Relaxed structures: amorphous Sn43In36Ge21 oxide

A learned potential made each cell by melting and quenching, and DFT then relaxed it at 0 K.

A cell of the glass, with its volume free (Ge7In12O62Sn15), relaxed in r2SCAN+rVV10:
96
Lattice="10.6836 0 0 0 10.6836 0 0 0 10.6836" pbc="T T T"
In 2.397 7.404 0.073
O 7.568 7.593 0.069
In 9.582 9.62 0.517
In 9.562 6.387 0.797
O 2.482 9.275 0.837
Ge 6.298 3.246 0.878
O 1.167 5.948 0.88
Sn 5.707 7.737 0.919
O 0.147 0.442 1.141
Ge 1.611 4.293 1.248
O 7.855 2.633 1.35
O 6.003 4.903 1.463
O 3.899 6.917 1.704
O 5.196 9.516 1.685
O 5.303 2.052 1.77
O 8.073 10.027 1.935
O 2.519 0.869 2.044
O 9.856 8.051 1.974
O 3.067 4.026 2.183
O 8.532 5.457 2.358
O 0.415 3.928 2.482
In 6.403 0.348 2.573
Sn 3.369 9.604 2.62
O 6.755 7.323 2.701
In 8.981 3.475 2.923
Sn 3.694 2.244 2.956
Ge 6.749 5.51 2.978
Sn 0.621 0.666 3.073
Sn 8.512 8.56 3.32
Ge 3.805 6.479 3.422
O 1.545 9.487 3.507
O 4.332 0.325 3.787
O 9.817 1.804 3.75
O 5.15 5.537 3.938
O 4.018 8.167 4.036
O 6.919 1.556 4.145
O 1.898 2.198 4.128
O 2.276 5.967 4.094
O 7.365 4.337 4.21
O 9.944 10.001 4.225
Sn 1.382 4.19 4.294
O 7.108 9.539 4.367
O 4.432 2.856 4.754
O 9.567 7.57 4.783
O 10.099 4.4 4.855
In 8.539 0.611 5.106
Sn 0.62 8.837 5.269
Sn 6.37 3.01 5.421
In 5.669 8.463 5.4
In 3.761 0.912 5.775
O 6.746 6.719 5.841
In 8.75 6.115 5.964
O 2.099 10.163 5.96
O 8.258 2.45 6.142
O 1.612 4.22 6.298
O 0.986 7.112 6.364
O 10.623 1.161 6.491
Sn 10.148 3.154 6.467
O 4.932 9.953 6.679
O 4.114 7.202 6.822
O 7.905 10.442 6.929
O 5.346 1.884 7.048
O 6.373 4.22 7.021
Sn 2.402 5.881 7.23
O 0.07 9.428 7.224
O 2.574 1.699 7.317
O 9.058 4.661 7.372
Ge 1.473 0.237 7.517
Sn 5.648 6.041 7.483
O 8.992 7.33 7.89
Sn 6.416 0.48 8.001
O 6.262 8.129 8.033
O 3.922 4.851 8.05
In 9.386 0.581 8.249
Sn 0.258 7.717 8.28
O 10.386 2.804 8.434
Sn 4.271 8.916 8.423
In 3.969 2.786 8.599
O 0.769 5.564 8.568
O 2.303 7.478 8.646
Sn 7.635 3.93 8.707
O 2.677 10.057 8.679
O 7.786 1.851 8.814
O 6.958 5.846 8.957
Ge 7.741 7.973 8.985
O 0.541 0.41 9.11
Ge 0.045 4.193 9.386
O 8.461 9.628 9.404
O 5.407 10.321 9.412
O 5.955 3.382 9.839
O 4.497 7.599 10
O 9.223 4.7 10.17
O 10.637 7.925 10.221
O 3.433 2 10.334
O 1.216 3.438 10.476
In 2.072 0.51 10.576

A cell of the glass, with its volume free (Ge8In12O64Sn15), relaxed in r2SCAN+rVV10:
99
Lattice="10.9545 0 0 0 10.9545 0 0 0 10.9545" pbc="T T T"
O 8.488 6.422 0.042
O 3.849 4.858 0.201
O 1.049 4.706 0.262
O 9.274 8.713 0.413
O 2.023 1.74 0.534
O 9.535 4.026 0.536
O 6.256 9.74 0.504
Sn 0.325 2.892 0.758
O 6.521 4.346 0.849
O 5.802 6.896 0.785
O 2.326 7.269 0.769
Sn 7.374 8.118 0.867
Sn 10.138 10.619 1.007
O 4.307 2.319 1.353
Ge 9.27 5.471 1.424
Ge 7.031 0.024 1.454
O 7.066 1.735 1.596
O 10.269 1.513 1.702
Ge 5.883 2.979 1.697
O 0.617 9.31 1.682
O 3.581 10.841 1.96
O 10.459 6.56 2.053
Ge 2.814 1.518 2.331
O 8.537 10.417 2.328
O 1.873 3.157 2.613
In 1.384 7.324 2.636
In 6.339 5.793 2.714
O 7.461 7.699 2.803
O 8.37 5.231 2.908
O 1.376 0.616 3.093
O 5.678 3.765 3.232
O 6.184 10.491 3.151
Sn 4.223 9.872 3.543
O 2.675 5.877 3.679
O 2.487 8.801 3.749
In 9.218 7.096 3.894
O 3.755 1.62 4.102
Sn 8.015 10.646 4.269
Sn 1.822 4.098 4.358
O 0.305 7.281 4.425
O 10.788 4.243 4.489
Ge 0.556 0.957 4.553
O 4.952 8.163 4.557
O 7.353 1.578 4.745
O 9.253 9.07 4.724
O 9.803 0.899 4.79
O 5.838 5.73 4.77
In 5.56 2.685 4.945
Sn 3.939 6.402 5.241
Sn 1.285 8.686 5.414
O 1.437 2.24 5.525
O 4.289 10.395 5.536
O 3.38 4.296 5.605
O 1.371 10.694 5.624
O 8.942 5.995 5.824
Sn 3.083 0.988 6.02
Ge 10.288 4.847 6.08
O 7.313 10.138 6.075
In 8.69 1.955 6.314
Sn 5.682 9.037 6.274
O 2.618 7.546 6.387
O 7.053 7.614 6.549
O 6.749 3.613 6.557
O 0.929 5.227 6.741
Sn 6.737 5.665 6.693
O 4.63 2.031 6.758
In 8.894 8.711 6.813
O 0.057 8.509 6.992
O 4.726 5.997 7.114
O 9.549 3.661 7.176
O 10.003 0.8 7.75
In 3.164 4.487 7.699
O 7.376 1.064 7.805
O 2.642 0.231 7.907
In 0.99 6.93 7.984
Sn 6.053 2.505 8.227
O 5.271 9.252 8.155
In 0.897 1.242 8.714
O 2.244 2.893 8.725
O 7.201 5.523 8.674
O 8.642 8.627 8.831
O 10.069 6.161 8.866
O 4.846 3.907 8.976
Sn 4.203 10.562 9.045
O 2.511 6.016 9.08
Sn 8.778 1.244 9.311
In 9.031 4.452 9.313
O 7.637 2.918 9.532
O 4.992 1.31 9.614
O 10.454 2.435 9.815
O 0.478 7.958 9.822
Ge 9.635 7.652 9.873
In 5.751 5.456 10.205
O 3.4 9.391 10.32
O 0.455 10.717 10.278
In 3.525 2.804 10.406
Ge 2.382 5.737 10.832
O 8.43 0.202 10.898
Sn 1.612 9.153 10.942

A cell of the glass, with its volume free (Ge7In14O65Sn15), relaxed in r2SCAN+rVV10:
101
Lattice="10.7908 0 0 0 10.7908 0 0 0 10.7908" pbc="T T T"
O 1.162 5.418 0.227
O 9.092 5.699 0.214
Sn 6.132 3.733 0.264
O 8.058 3.017 0.43
O 2.798 10.507 0.431
O 5.442 9.355 0.49
Ge 7.462 6.502 0.558
O 0.309 7.92 0.656
O 2.208 2.434 0.761
In 9.472 9.245 1.027
In 4.1 1.451 1.306
O 10.698 0.424 1.405
O 3.254 7.116 1.409
O 7.809 7.945 1.488
O 7.742 10.693 1.526
O 4.795 3.574 1.695
O 7.018 5.23 1.806
In 8.906 1.638 1.858
Sn 1.361 6.5 1.972
O 10.284 3.18 2.207
In 4.495 5.649 2.474
In 6.294 9.268 2.459
O 2.427 4.909 2.649
In 8.797 4.593 2.737
O 10.248 6.163 2.85
O 5.097 0.219 2.863
O 2.737 1.356 2.909
In 1.497 3.138 2.883
O 10.347 9.096 2.892
O 7.615 2.655 3.186
O 5.434 7.626 3.285
In 0.739 10.688 3.42
O 1.527 7.344 3.846
O 2.645 9.933 4.006
Ge 3.85 0.576 4.096
Sn 10.232 7.632 4.248
O 9.473 0.458 4.332
O 0.962 1.776 4.437
O 4.619 2.332 4.412
O 4.851 5.36 4.516
O 7.782 5.791 4.455
O 8.322 8.442 4.595
Sn 6.601 1.952 4.693
O 9.664 3.915 4.719
O 6.789 10.704 4.883
In 6.095 6.976 5.119
Ge 8.414 10.093 5.201
Sn 2.37 8.445 5.325
Sn 10.121 2.101 5.471
O 2.238 4.214 5.517
O 0.355 9.048 5.456
Ge 8.817 5.149 5.668
O 4.148 0.262 5.828
Sn 4.23 3.976 5.777
O 10.203 6.241 5.89
O 8.205 1.943 6.108
O 6.239 3.421 6.098
O 4.254 8.016 6.099
O 1.827 6.907 6.593
Sn 0.931 5.048 6.807
O 0.276 0.873 6.89
O 8.88 9.921 6.904
In 2.512 0.997 7.044
O 0.06 3.25 7.052
O 7.006 7.307 7.06
O 2.336 9.629 7.142
O 3.801 2.662 7.233
O 8.224 4.647 7.192
O 4.761 5.475 7.34
In 4.724 9.643 7.4
Ge 7.483 2.98 7.463
In 0.244 9.603 7.539
Sn 3.258 6.782 7.945
O 6.401 1.771 8.196
Sn 8.116 8.647 8.29
O 2.264 5.057 8.359
Ge 10.733 1.939 8.451
O 10.074 8.071 8.522
O 6.476 9.84 8.46
O 8.909 2.422 8.553
O 10.409 5.318 8.617
Sn 6.207 6.117 8.588
O 4.03 0.442 8.659
Ge 4.742 2.063 8.658
O 1.806 1.926 8.849
O 4.696 7.781 8.894
O 7.037 4.228 9.137
O 10.775 0.227 9.298
O 2.074 7.721 9.34
O 7.586 7.187 9.591
O 4.373 3.408 9.762
Sn 9.17 4.075 9.812
Sn 0.275 6.801 9.8
In 2.161 3.843 10.024
O 8.513 9.795 9.981
O 0.008 2.902 10.067
Sn 6.721 10.589 10.374
O 5.777 5.849 10.642
Sn 1.252 0.848 10.724
O 5.716 1.493 10.734
In 3.55 8.569 10.747

A cell of the glass, with its volume free (Ge7In12O62Sn15), relaxed in r2SCAN+rVV10:
96
Lattice="10.7619 0 0 0 10.7619 0 0 0 10.7619" pbc="T T T"
O 0.93 2.629 0.004
O 1.821 10.558 0.099
O 4.708 0.941 0.318
O 6.155 6.297 0.45
In 8.213 6.962 0.399
O 5.68 8.929 0.431
O 3.817 3.625 0.541
O 1.244 5.323 0.581
O 6.695 3.53 0.75
In 10.252 3.92 0.893
In 2.169 8.732 1.038
In 0.446 0.896 1.263
Ge 5.193 10.4 1.323
O 3.246 7.033 1.787
O 8.5 5.046 1.938
Ge 3.523 2.855 2.083
O 3.848 9.642 2.15
O 10.001 2.285 2.171
In 5.301 7.07 2.277
O 7.957 7.576 2.35
O 2.327 1.642 2.364
Ge 6.937 4.128 2.362
O 6.494 10.721 2.476
Sn 1.834 5.853 2.626
O 1.187 10.036 2.554
O 5.083 2.441 2.671
O 0.395 7.424 2.76
O 9.267 9.982 2.766
O 0.091 4.821 2.959
O 2.976 4.219 3.055
O 5.747 5.19 3.143
Sn 9.447 6.399 3.273
O 7.611 2.848 3.411
In 2.809 0.062 3.642
Sn 7.608 9.316 3.569
In 9.622 3.274 3.979
Sn 10.708 9.305 3.966
Sn 6.12 1.507 4.064
O 6.042 8.069 4.093
O 2.853 6.332 4.412
O 4.644 0.199 4.52
O 9.208 8.058 4.702
In 4.172 4.553 4.841
O 8.784 5.255 4.761
O 7.475 0.248 4.925
O 1.627 8.891 5.013
O 10.399 0.254 5.06
O 5.705 3.091 5.246
O 0.22 2.926 5.48
O 0.432 6.303 5.49
O 2.333 0.742 5.691
Ge 2.147 7.347 5.693
Ge 0.693 1.279 5.956
Sn 5.86 7.486 6.149
O 2.947 3.752 6.275
O 3.812 8.121 6.285
O 5.297 5.585 6.351
Sn 9.365 6.55 6.355
In 4.036 10.295 6.416
In 1.167 4.575 6.646
O 6.009 9.42 6.597
O 7.665 7.275 6.874
Sn 7.13 0.226 6.95
O 5.324 1.2 7.108
In 6.109 3.623 7.154
O 9.523 4.715 7.324
O 2.049 6.589 7.298
O 7.924 2.094 7.367
O 0.451 1.559 7.749
O 8.884 10.391 7.744
O 10.138 7.304 8.15
O 0.791 9.597 8.149
In 3.585 7.1 8.522
O 3.591 10.301 8.498
Sn 9.37 1.447 8.639
O 5.503 7.716 8.573
O 7.052 4.952 8.727
O 1.009 4.725 8.783
Ge 8.746 4.556 8.869
Sn 1.76 0.309 8.971
O 2.891 2.026 8.999
O 5.523 2.983 9.038
Sn 4.776 1.158 9.095
Sn 9.845 9.137 9.093
O 6.455 10.634 9.08
O 3.861 5.167 9.334
Ge 6.301 8.93 9.514
O 9.114 3.068 9.744
Sn 0.578 6.529 9.687
O 7.97 8.443 9.722
Sn 2.35 3.785 9.929
O 2.212 7.68 9.95
O 9.97 0.245 10.122
O 9.453 5.532 10.199
Sn 5.566 4.581 10.276
O 10.364 7.997 10.75

A cell of the glass, with its volume free (Ge8In12O64Sn15), relaxed in r2SCAN+rVV10:
99
Lattice="10.8863 0 0 0 10.8863 0 0 0 10.8863" pbc="T T T"
In 1.813 7.1 0.033
O 9.643 0.662 0.21
Sn 3.846 4.305 0.151
O 10.678 7.821 0.23
O 6.617 2.554 0.326
O 5.528 7.821 0.257
Ge 4.583 9.38 0.416
In 7.572 4.79 0.591
O 2.933 8.799 0.647
In 0.067 3.822 0.695
Ge 8.567 10.397 0.9
O 4.078 0.795 0.989
O 8.996 3.423 0.953
O 8.135 7.054 1.203
O 2.673 5.651 1.315
O 4.275 3.244 1.743
Sn 5.704 1.792 1.899
O 0.052 5.659 1.886
O 7.324 0.324 1.987
Sn 9.982 7.461 2.078
O 5.177 9.43 2.106
O 9.454 9.467 2.089
Sn 6.266 7.439 2.21
O 1.193 3.195 2.344
O 6.659 5.294 2.457
In 2.731 1.854 2.56
O 2.018 10.832 2.616
O 0.928 8.44 2.818
Sn 1.684 5.101 3.013
In 3.157 9.047 2.984
O 4.478 7.104 3.054
O 9.81 1.44 3.238
In 0.077 10.577 3.19
O 6.919 2.629 3.387
O 4.512 1.293 3.572
Sn 8.019 0.903 3.918
O 3.319 4.291 3.871
Ge 7.163 4.352 3.864
O 7.283 7.846 3.877
O 10.024 7.214 4.085
O 8.863 4.38 4.217
O 2.199 6.84 4.274
Ge 0.754 7.928 4.614
O 8.96 10.095 4.598
O 0.733 4.515 4.713
Sn 4.257 5.939 4.687
O 6.487 10.608 4.691
O 1.21 1.659 4.842
In 10.31 2.778 4.832
Ge 7.543 9.15 5.005
O 6.201 5.152 5.093
O 0.687 9.688 5.068
O 3.445 9.774 5.105
Sn 4.747 0.551 5.452
In 9.948 5.658 5.531
O 8.556 1.817 5.674
In 2.438 3.288 5.69
O 5.007 7.451 5.831
O 5.735 2.168 6.137
O 3.764 4.794 6.246
Sn 1.52 0.178 6.316
O 0.263 7.286 6.251
O 3.17 1.362 6.446
O 10.303 3.891 6.736
O 7.416 8.611 6.655
In 6.684 6.561 6.816
Sn 3.874 8.728 6.937
O 8.587 5.873 7.092
O 2.618 7.176 7.119
O 5.105 10.314 7.144
Sn 7.301 1.933 7.2
O 0.421 1.238 7.553
O 1.912 9.446 7.572
O 2.012 3.822 7.762
Ge 0.875 7.891 7.826
Sn 3.149 5.473 7.982
O 5.298 5.687 8.136
Sn 9.4 4.487 8.346
O 10.179 8.486 8.439
O 7.56 0.592 8.605
O 7.791 3.308 8.553
In 6.598 9.589 8.555
O 4.762 8.257 8.758
Sn 1.328 2.354 8.927
O 1.129 6.522 8.985
O 7.16 7.398 9.019
O 2.444 0.789 9.512
O 10.383 3.076 9.529
O 4.375 2.812 9.646
Ge 5.453 6.74 9.607
O 3.543 6.028 9.875
Sn 9.049 7.666 9.863
O 9.114 5.606 9.976
O 5.116 10.537 10.007
Ge 4.026 1.167 10.121
In 8.391 2.021 10.24
O 1.911 3.551 10.54
O 7.956 9.363 10.488
O 5.73 5.318 10.766

A cell of the glass, with its volume free (Ge7In14O65Sn15), relaxed in r2SCAN+rVV10:
101
Lattice="10.8495 0 0 0 10.8495 0 0 0 10.8495" pbc="T T T"
O 3.461 7.59 0.022
O 4.917 1.38 0.161
O 9.72 10.763 0.388
O 9.088 5.767 0.467
In 2.509 0.532 0.588
O 1.304 2.367 0.85
O 0.603 7.43 0.785
O 8.879 8.316 0.768
O 6.533 9.581 0.929
O 6.33 6.898 1.33
Sn 10.783 9.172 1.347
O 9.087 3.213 1.455
O 6.12 4.162 1.471
O 3.172 5.081 1.562
In 10.098 1.414 1.829
In 5.52 0.245 1.912
Ge 9.581 4.819 1.872
O 3.562 10.427 2.194
O 0.914 10.809 2.173
Sn 7.562 8.41 2.283
Sn 1.749 3.79 2.441
Sn 4.93 5.562 2.429
O 0.284 5.261 2.501
O 3.201 2.462 2.619
O 8.139 1.146 2.695
In 7.335 3.108 2.934
O 8.307 5.129 3.015
O 9.35 9.431 3.046
O 4.282 7.267 3.107
O 1.213 8.406 3.116
O 0.222 2.614 3.325
O 5.786 1.575 3.532
O 6.311 9.697 3.515
Sn 2.263 10.04 3.719
O 7.181 7.304 3.93
O 4.834 4.373 4.114
In 1.066 6.629 4.109
Sn 4.09 2.266 4.322
O 2.075 4.793 4.294
In 7.517 0.288 4.465
Sn 5.369 8.111 4.534
Ge 10.113 9.236 4.66
O 2.998 0.689 4.911
O 10.027 7.485 4.884
Ge 10.616 2.745 5.031
O 7.391 3.612 5.023
In 8.232 5.586 5.012
O 0.691 10.176 5.032
O 3.508 8.934 5.108
O 9.445 1.485 5.266
O 10.259 4.435 5.433
O 5.237 6.482 5.731
O 1.366 2.567 5.831
O 8.866 9.889 5.774
Ge 4.777 4.767 5.97
O 4.767 2.82 6.088
O 1.075 6.532 6.296
O 7.235 0.887 6.434
Sn 1.522 4.586 6.389
O 5.766 8.936 6.353
O 8.108 6.7 6.701
Sn 6.747 2.816 6.842
Ge 9.062 0.574 6.891
In 1.961 0.686 6.851
O 3.358 4.919 6.946
Ge 3.993 9.247 6.87
In 10.088 7.02 7.126
O 6.109 4.706 7.234
O 4.168 0.162 7.324
O 10.802 0.634 7.367
O 8.651 2.791 7.549
In 6.215 7.062 7.531
O 2.189 9.433 7.487
O 0.744 3.957 8.06
O 4.237 8.032 8.234
O 8.745 0.013 8.582
O 5.845 2.173 8.6
O 9.576 5.409 8.741
O 9.981 8.072 8.948
Ge 9.106 3.701 8.969
Sn 5.112 0.408 9.093
O 1.686 6.766 9.113
O 1.883 1.269 9.209
O 6.328 9.733 9.155
In 10.687 0.42 9.432
Sn 2.435 8.64 9.353
O 7.023 7.295 9.5
Sn 1.319 3.147 9.745
O 10.153 2.58 9.849
O 3.238 3.775 9.822
O 7.523 3.962 9.83
In 8.273 9.221 9.788
Sn 10.685 6.483 10.112
O 3.781 10.083 10.116
O 5.13 5.455 10.186
In 5.279 3.344 10.255
Sn 2.981 5.687 10.437
O 1.16 9.803 10.444
In 5.322 8.373 10.511
Sn 7.109 5.69 10.75
O 1.002 4.9 10.776
